Relaxed structures: amorphous Ge15Te51S34

A learned potential made each cell by melting and quenching, and DFT then relaxed it at 0 K.

A cell of the glass, with its volume free (15 Ge, 34 S and 51 Te atoms), relaxed in r2SCAN+rVV10:
100
Lattice="14.7454 0 0 0 14.7454 0 0 0 14.7454" pbc="T T T"
Te 11.335 10.984 0.008
Te 3.099 9.007 0.283
Te 11.7 5.663 0.597
Te 14.083 7.021 0.729
Te 6.08 8.967 0.767
S 11.825 1.489 0.901
Te 7.168 13.307 0.883
Te 9.058 9.061 1.236
Ge 14.004 1.39 1.401
S 7.77 2.417 1.427
Te 3.815 11.796 1.994
Te 8.711 0.314 2.267
Te 9.916 6.734 2.401
Te 14.634 10.223 2.368
S 14.338 14.147 2.38
S 14.318 3.238 2.648
S 3.395 3.499 2.992
Te 11.026 12.471 2.981
S 1.272 6.428 3.148
S 6.52 5.297 3.294
S 4.663 13.734 3.308
Ge 7.607 3.359 3.422
Te 8.71 11.049 3.787
S 9.805 3.737 3.928
Te 3.54 7.533 3.859
Te 12.433 10.219 3.919
Ge 1.393 3.104 3.959
Te 2.111 10.884 3.968
Te 6.253 8.831 4.132
Ge 4.473 5.082 4.202
Ge 14.582 0.097 4.487
S 12.898 6.713 4.537
S 1.856 1.02 4.607
S 6.635 1.944 4.825
Ge 0.262 6.197 5.069
S 12.847 1.289 5.251
Te 5.108 12.594 5.415
S 9.733 7.692 5.706
S 0.746 4.133 5.84
Te 7.769 12.971 5.786
S 14.452 13.13 5.908
Ge 9.709 3.902 6.149
S 4.426 4.479 6.396
Ge 11.613 6.842 6.387
Ge 6.328 3.334 6.539
S 10.821 13.04 6.491
S 1.169 7.56 6.587
Ge 12.671 14.282 6.627
S 9.713 1.751 6.749
S 7.862 4.95 6.811
Te 6.146 8.5 6.853
S 11.473 4.741 7.205
Te 3.303 14.628 7.238
Te 8.735 9.391 7.637
S 12.465 8.201 7.974
S 6.299 1.978 8.31
Ge 14.515 7.376 8.305
Te 1.281 1.478 8.533
Ge 8.53 1.803 8.614
Te 4.707 10.847 8.593
Ge 10.665 13.493 8.693
S 12.536 0.001 8.805
Te 0.642 10.909 9.143
S 6.092 6.499 9.312
Te 14.399 4.992 9.435
Te 4.589 13.544 9.422
Te 7.527 11.244 9.541
S 8.817 14.519 9.496
S 0.945 8.579 9.777
S 9.231 3.409 10.014
Te 10.514 11.301 10
Te 8.559 7.176 10.068
S 4.931 7.811 10.133
Te 2.762 4.241 10.495
Te 0.702 14.625 10.658
S 13.839 11.42 10.84
Te 5.373 3.968 11.492
Te 12.757 5.859 11.451
Te 7.653 9.153 11.642
S 11.167 0.828 11.942
Te 3.002 0.893 11.901
Ge 9.361 2.159 11.87
Te 7.111 0.919 12.353
Te 2.521 6.322 12.352
Te 3.32 9.947 12.432
Te 11.461 9.137 12.63
Te 14.053 8.082 12.863
Te 0.351 11.738 12.973
Te 4.931 12.1 13.012
Te 8.451 6.584 13.123
Te 14.21 3.387 13.195
Te 8.476 13.351 13.207
S 10.095 3.627 13.414
Ge 11.878 2.27 13.537
Te 12.893 13.134 13.796
Te 4.741 3.136 14.026
Te 3.197 13.971 14.093
S 0.44 1.373 14.282
Te 6.135 6.369 14.473
Te 2.562 4.854 14.66

A cell of the glass, with its volume free (15 Ge, 34 S and 51 Te atoms), relaxed in r2SCAN+rVV10:
100
Lattice="14.7542 0 0 0 14.7542 0 0 0 14.7542" pbc="T T T"
S 12.07 11.919 0.266
S 4.547 4.921 0.452
S 9.66 8.008 0.778
Ge 13.96 13.019 0.791
S 2.655 14.181 0.91
S 6.314 13.772 1.081
Te 13.185 0.744 1.196
Ge 5.201 6.926 1.174
S 7.03 10.482 1.438
S 3.421 8.214 1.659
S 1.713 3 1.832
Te 8.702 14.114 1.802
Te 10.067 3.808 1.934
Ge 8.036 8.631 2.146
Ge 2.85 1.127 2.34
Ge 3.699 3.983 2.272
Te 10.942 11.133 2.269
Te 11.256 6.932 2.454
S 4.837 2.093 2.645
S 0.023 12.155 2.739
S 6.673 6.97 2.848
Ge 2.082 13.037 2.761
S 0.506 6.57 2.956
Te 12.851 9.296 3.021
S 3.703 11.501 3.005
Te 11.63 14.338 3.333
Ge 2.597 7.178 3.439
Te 7.925 3.723 3.683
Te 14.097 2.33 3.99
S 3.793 5.357 4.047
S 2.097 0.041 4.147
S 8.821 9.492 4.065
S 12.248 5.372 4.449
Te 7.928 0.994 4.586
S 7.695 12.769 4.6
Ge 14.352 5.768 4.908
Te 11.484 1.892 5.004
Ge 3.421 10.638 5.033
Te 9.924 7.542 5.096
S 2.566 8.526 5.259
S 0.427 3.771 5.571
Te 10.279 12.189 5.702
S 4.836 13.928 5.907
S 5.326 10.304 6.156
S 1.848 11.81 6.169
Te 5.401 3.185 6.285
Ge 6.342 12.324 6.252
Te 14.019 13.766 6.294
Te 9.563 4.569 6.807
Te 6.961 5.757 6.859
Te 12.757 11.423 6.859
Te 0.05 7.238 7.013
Ge 3.076 13.448 7.151
Te 7.473 1.492 7.34
S 2.095 0.714 7.492
Te 8.223 8.347 7.465
Te 12.356 0.684 7.738
Te 3.424 4.411 7.857
Te 9.38 13.647 7.927
Te 4.499 6.917 8.28
S 7.35 12.269 8.263
Te 13.245 5.603 8.572
Te 0.099 3.442 9.326
S 3.356 12.922 9.296
Te 10.091 7.857 9.463
Te 1.795 8.945 9.53
Te 10.53 10.683 9.53
Ge 2.687 0.307 9.618
Te 9.65 4.709 9.578
Te 0.186 11.144 9.596
S 13.545 14.175 9.806
S 4.454 1.568 10.107
Te 5.306 9.988 10.409
Te 7.043 4.15 10.474
Te 5.896 6.624 10.719
Te 10.588 1.72 11.034
Te 1.887 4.717 10.952
Te 12.688 10.602 11.224
Te 0.843 0.607 11.481
Te 11.995 14.164 11.693
Te 13.646 7.45 11.896
Te 3.046 9.797 12.109
Te 7.445 10.458 12.103
Ge 4.379 0.982 12.267
Te 12.455 3.479 12.3
S 4.692 13.533 12.5
S 8.452 13.583 12.909
S 2.467 1.66 13.119
Te 0.342 5.37 13.132
Te 10.806 5.597 13.138
S 6.178 1.718 13.338
Te 0.625 12.241 13.468
Ge 6.45 14.246 13.683
S 6.148 7.624 14.052
Te 9.609 0.556 14.15
Te 8.699 4.314 14.312
Ge 6.1 9.861 14.261
S 4.149 10.803 14.272
Te 13.256 8.453 14.453
Te 0.918 9.742 14.65

A cell of the glass, with its volume free (15 Ge, 34 S and 51 Te atoms), relaxed in r2SCAN+rVV10:
100
Lattice="14.7077 0 0 0 14.7077 0 0 0 14.7077" pbc="T T T"
Te 6.671 0.633 0.236
Te 11.608 5.389 0.218
Te 2.221 0.312 0.381
Te 9.384 7.25 0.396
Te 8.269 2.841 0.843
Te 2.997 4.683 0.77
Te 6.051 11.508 0.929
Te 10.23 10.432 1.015
Ge 13.834 9.295 1.323
Te 9.955 13.194 1.486
Te 0.326 1.919 1.629
S 13.853 11.52 1.569
S 0.983 8.218 1.961
Te 4.797 8.506 2.007
Te 1.505 12.007 1.976
Te 6.502 4.374 2.31
S 12.425 8.255 2.765
Te 5.459 0.768 2.86
Te 4.762 12.73 3.029
S 11.363 3.099 3.125
S 14.584 5.065 3.131
Te 3.644 6.174 3.118
Te 7.729 10.22 3.097
Ge 14.316 7.271 3.444
S 12.661 14.301 3.615
Te 9.218 12.508 4.104
S 1.416 0.176 4.289
Ge 12.902 4.217 4.307
Te 3.665 9.828 4.297
Te 8.013 0.689 4.421
Te 9.25 8.041 4.417
Ge 11.851 1.457 4.621
Te 7.499 3.552 4.882
S 3.354 2.84 4.977
Ge 14.264 13.884 5.099
S 0 11.687 5.153
S 11.917 5.858 5.45
Te 6.752 7.328 5.367
S 0.232 7.936 5.48
S 13.533 2.572 5.657
Ge 2.784 0.882 5.911
Te 5.981 10.094 5.909
S 10.219 0.912 5.967
S 4.371 14.06 6.324
Te 5.081 3.78 6.408
Ge 13.63 6.595 6.695
S 11.844 10.97 7.009
S 7.504 12.45 7.023
S 13.482 14.514 7.113
Ge 14.009 11.372 7.245
Te 3.948 7.112 7.456
S 0.315 5.126 7.637
S 2.136 1.182 8.034
Te 10.037 3.359 7.98
S 12.33 7.562 8.212
S 0.6 9.852 8.214
Te 6.562 6.243 8.323
S 14.625 13.274 8.26
Te 4.591 9.554 8.519
Ge 3.766 14.358 8.47
S 9.097 9.587 8.883
Ge 8.203 11.709 8.909
Ge 10.996 10.768 9.076
Ge 13.781 8.75 9.393
S 5.545 0.462 9.53
S 2.958 12.556 9.468
Te 3.475 3.74 9.568
Te 9.465 5.661 9.623
Ge 14.645 5.391 9.839
S 10.07 12.665 9.779
Te 10.669 1.645 9.937
S 6.585 11.65 10.491
Te 13.389 1.828 10.555
S 0.465 7.493 10.583
S 12.463 10.07 10.625
S 12.814 4.704 10.728
Te 5.237 5.555 10.81
S 1.503 4.147 10.867
Te 13.22 13.77 11.047
Ge 6.098 13.742 11.174
S 1.979 0.832 11.363
Te 6.66 3.125 11.505
Te 3.51 9.257 11.49
Ge 2.617 13.39 11.549
Te 8.958 4.515 12.079
Te 8.099 0.315 12.206
Te 6.055 9.095 12.449
Te 9.349 8.119 12.486
Te 0.783 11.849 12.574
S 4.541 13.175 12.704
Te 3.279 1.949 13.118
Te 13.157 6.781 13.091
Te 9.411 10.906 13.177
Te 2.894 6.707 13.554
Te 12.531 13.863 13.791
S 13.141 9.096 13.927
Te 11.414 1.602 13.992
Te 5.618 6.801 14.086
Te 13.823 3.031 14.164
Te 2.477 10.653 14.416

A cell of the glass, with its volume free (15 Ge, 34 S and 51 Te atoms), relaxed in r2SCAN+rVV10:
100
Lattice="14.8198 0 0 0 14.8198 0 0 0 14.8198" pbc="T T T"
S 1.182 4.68 0.303
S 11.016 7.342 0.344
Ge 3.374 5.248 0.434
S 4.861 3.599 0.46
S 5.321 10.266 0.559
Te 10.965 1.873 0.739
S 7.374 7.298 1.031
S 8.95 10.588 1.107
Te 8.087 13.717 1.079
Te 8.269 1.66 1.296
Te 1.599 1.257 1.417
Te 5.143 14.275 1.532
Ge 7.117 9.432 1.574
Te 13.754 13.577 1.575
Ge 9.454 6.993 1.827
Te 12.229 11.28 2.009
Te 0.978 9.483 2.117
S 9.533 4.767 2.291
S 3.795 6.344 2.329
Te 12.332 0.724 2.845
Te 2.685 14.003 3.026
S 6.792 13.228 3.07
Te 14.529 6.666 3.198
Te 3.323 9.423 3.561
S 9.98 8.053 3.729
Te 2.499 4.85 3.804
S 6.724 9.709 3.755
Te 14.036 10.731 4.04
Te 4.622 2.955 4.187
Te 13.305 4.199 4.271
Ge 8.567 4.773 4.293
S 6.814 6.138 4.329
Ge 7.948 8.086 4.677
Te 0.613 2.427 4.771
Te 9.878 12.636 4.797
S 8.049 2.681 4.92
Te 3.91 11.695 5.041
Te 3.552 0.744 5.328
Te 13.476 8.069 5.414
S 9.988 5.222 5.975
Te 13.71 14.197 6.161
Te 12.033 11.943 6.412
Te 1.229 12.515 6.535
Ge 9.432 3.138 6.604
Te 4.923 7.665 6.581
S 11.129 1.669 6.719
Te 8.441 14.038 6.658
Te 1.321 8.594 6.999
Te 13.272 5.666 7.147
Te 7.96 8.775 7.174
S 10.465 9.106 7.194
Te 6.155 12.625 7.372
Te 0.392 2.442 7.526
Te 1.158 5.125 7.662
Te 4.015 3.284 7.925
Te 6.247 5.362 7.909
Te 0.098 10.649 8.451
S 8.677 2.871 8.689
Te 3.66 8.47 8.838
Ge 10.629 1.787 8.916
Ge 11.048 7.883 8.946
S 13.221 7.453 8.979
S 9.878 5.977 9.154
Te 5.675 14.706 9.376
S 12.394 2.956 9.641
Te 5.948 10.427 9.801
S 10.339 14.586 9.8
Te 13.814 13.546 9.913
Te 6.059 6.171 10.35
Te 1.744 13.779 10.487
Te 3.617 3.617 10.596
S 8.054 11.637 10.646
S 10.517 8.725 10.971
Ge 9.978 6.572 11.295
Ge 6.827 13.382 11.289
S 0.559 5.293 11.408
Te 0.659 2.894 11.648
Te 5.601 2.002 11.704
Te 0.408 9.092 11.731
Ge 11.87 3.373 11.756
S 5.635 9.201 11.946
Te 12.617 12.067 11.881
Ge 10.042 0.381 11.956
S 9.804 2.636 12.133
S 11.898 5.628 12.209
S 7.943 14.787 12.659
S 8.537 5.991 12.782
Te 2.456 10.617 12.768
S 5.277 12.749 12.803
S 13.46 2.694 13.124
Te 1.425 14.502 13.085
Ge 1.226 6.111 13.392
S 3.422 6.578 13.433
Ge 6.223 10.797 13.399
Te 8.813 10.784 13.459
Te 11.771 14.112 13.578
S 14.703 7.846 13.775
Te 3.723 1.697 14.169
Ge 10.399 5.276 14.16
S 1.498 12.219 14.224

A cell of the glass, with its volume free (15 Ge, 34 S and 51 Te atoms), relaxed in r2SCAN+rVV10:
100
Lattice="14.7473 0 0 0 14.7473 0 0 0 14.7473" pbc="T T T"
Te 6.731 13.32 0.012
Ge 1.972 8.495 0.107
S 8.974 4.047 0.179
Ge 5.461 3.588 0.616
S 0.525 6.889 0.73
S 3.304 4.25 0.808
S 12.392 2.606 0.989
S 6.386 5.506 1.305
S 9.492 7.601 1.275
Ge 4.268 6.179 1.466
Te 0.648 0.944 1.677
S 1.434 9.974 1.726
S 6.155 1.828 1.837
S 12.584 9.283 1.824
Te 9.348 0.515 1.954
Ge 14.641 8.442 2.231
Te 6.121 10.075 2.281
Te 3.578 13.058 2.426
Ge 11.353 7.531 2.493
Te 11.122 13.255 2.542
S 12.605 5.688 2.604
Te 8.756 10.633 2.73
Te 0.95 13.508 3.439
S 3.728 7.04 3.453
Te 12.826 0.133 3.965
Ge 6.181 2.48 3.985
S 4.112 3.262 4.245
S 7.815 4.019 4.219
Te 5.865 7.932 4.159
S 14.734 7.844 4.396
S 10.579 7.444 4.599
Ge 11.848 5.594 4.733
Te 4.26 11.576 4.714
S 11.039 3.534 5.12
S 0.378 9.676 5.227
Te 8.818 11.72 5.275
Te 6.703 0.365 5.396
S 2.732 0.311 6.096
Ge 4.172 4.203 6.246
Te 2.607 9.419 6.297
Te 11.363 0.066 6.426
Ge 7.625 4.569 6.377
S 2.154 5.171 6.371
S 13.286 5.644 6.433
S 5.741 5.79 6.572
Te 2.466 12.677 6.633
Te 7.961 9.49 6.688
Ge 12.455 3.596 6.863
Te 11.929 11.985 6.867
Ge 4.699 0.786 7.032
Te 14.405 1.908 6.976
S 9.179 5.974 7.235
Te 12.588 9.025 7.601
Te 5.658 10.46 7.834
S 4.61 2.842 7.93
S 7.956 2.914 7.851
Te 1.179 3.853 8.18
Ge 9.449 4.308 8.727
Te 1.054 8.271 8.722
S 11.497 3.428 8.894
Te 13.848 11.626 8.916
S 4.884 14.374 8.924
Te 3.344 6.822 8.978
Te 6.969 13.058 9.015
Te 9.914 11.776 9.478
Te 10.475 14.62 9.479
Te 10.773 8.319 9.555
S 6.931 7.507 9.881
Te 2.793 11.765 10.097
Te 13.961 14.181 10.209
Te 2.021 14.398 10.192
Te 14.131 6.534 10.567
Te 8.103 0.52 10.664
S 9.264 4.732 10.905
Te 4.847 8.09 10.962
Ge 7.483 5.976 11.438
Te 1.758 3.141 11.777
Te 8.398 11.327 11.766
Te 13.671 2.499 11.934
Te 12.21 8.614 11.916
Te 5.18 4.884 12.088
Te 1.504 5.891 12.137
Te 12.217 12.768 12.325
S 11.061 1.998 12.575
Te 14.404 10.865 12.559
Te 3.824 11.519 12.708
Te 5.001 14.059 12.727
S 1.782 9.194 12.762
S 8.332 7.325 13.031
S 5.954 2.892 13.288
Te 10.454 10.623 13.473
S 11.69 5.566 13.679
Te 8.944 0.154 13.943
Ge 11.008 3.471 14.191
Te 1.125 12.716 14.233
Ge 9.638 6.11 14.368
Te 14.35 3.337 14.499
Te 13.543 14.18 14.559
Te 2.881 0.464 14.701
S 4.094 7.838 14.717

A cell of the glass, with its volume free (15 Ge, 34 S and 51 Te atoms), relaxed in r2SCAN+rVV10:
100
Lattice="14.8064 0 0 0 14.8064 0 0 0 14.8064" pbc="T T T"
S 10.762 12.964 0.214
Ge 9.717 11.044 0.584
Ge 12.849 12.217 0.614
S 14.075 14.079 0.631
Ge 6.67 9.527 0.75
Te 14.717 4.93 0.884
S 14.13 8.019 1.043
Ge 5.464 14.667 1.187
S 7.934 7.772 1.358
Ge 3.774 9.387 1.43
S 5.038 2.05 1.487
S 1.917 10.619 1.49
Te 8.494 3.983 1.599
Ge 12.31 9.134 1.727
S 3.691 13.503 1.885
S 7.41 13.976 2.027
S 2.813 7.479 2.143
Ge 0.994 8.771 2.372
S 5.524 10.265 2.526
Te 12.15 3.378 2.628
S 12.962 11.109 2.571
S 9.247 10.928 2.761
Ge 9.151 8.724 3.02
S 11.199 7.777 3.087
Te 1.187 4.736 3.285
Ge 4.939 2.228 3.747
Te 10.913 1.385 4.067
Ge 3.638 13.82 4.108
Ge 7.072 14.264 4.214
S 4.662 4.348 4.262
S 0.189 8.849 4.458
S 3.197 1.14 4.616
S 6.859 1.613 4.73
Te 13.97 3.58 4.877
S 9.006 13.484 5.011
Te 14.594 14.297 4.971
Te 1.739 12.344 5.078
S 5.477 13.018 5.117
Te 8.998 5.736 5.298
Te 8.177 8.408 5.37
Te 3.937 9.305 5.58
Te 1.84 7.551 5.725
Te 12.041 5.888 6.096
Te 9.556 2.618 6.157
Te 11.711 10.487 6.196
Te 6.16 4.77 6.339
Ge 8.905 13.648 7.247
Te 14.364 0.245 7.62
Te 0.504 4.337 7.647
Te 13.967 7.359 7.699
Te 11.191 8.244 7.651
Te 13.944 11.295 7.733
S 11.053 14.044 7.779
Te 4.291 10.963 7.98
Te 11.472 3.101 8.11
S 7.4 0.173 8.186
Te 1.725 1.84 8.184
S 8.275 11.737 8.234
Te 4.651 3.582 8.425
Te 8.207 5.861 8.452
Te 6.073 8.807 8.499
Te 2.904 5.743 8.708
Ge 7.112 13.162 9.519
Te 10.907 0.784 9.608
Te 1.44 12.841 9.838
S 5.06 12.572 9.962
Te 1.614 8.402 10.052
Te 13.268 10.115 10.138
Te 4.084 0.615 10.805
Te 13.78 3.556 10.79
Te 6.795 5.229 10.819
Te 11.712 5.354 10.78
Te 4.548 7.115 10.764
Te 7.048 9.731 10.975
Te 11.104 11.503 11.04
Te 9.684 9.095 11.126
S 6.283 1.559 11.207
Te 14.201 14.143 11.271
S 8.24 13.338 11.484
S 2.374 3.736 11.728
Te 2.218 11.112 11.879
Te 0.631 7.057 12.3
S 2.912 1.921 12.479
Te 9.59 2.687 12.462
Te 12.719 7.372 12.499
Ge 7.128 0.095 12.662
Te 3.553 5.496 12.963
Te 13.154 2.255 13.227
Te 7.687 6.583 13.156
S 2.363 12.901 13.563
Ge 0.158 13.102 13.574
S 13.911 11.126 13.797
S 5.462 13.99 13.867
S 8.645 1.011 13.993
S 4.883 8.928 14.33
S 7.785 10.998 14.278
Te 6.437 4.602 14.647
Te 10.594 4.112 14.68
S 11.046 9.378 14.694
Te 0.602 2.405 14.778
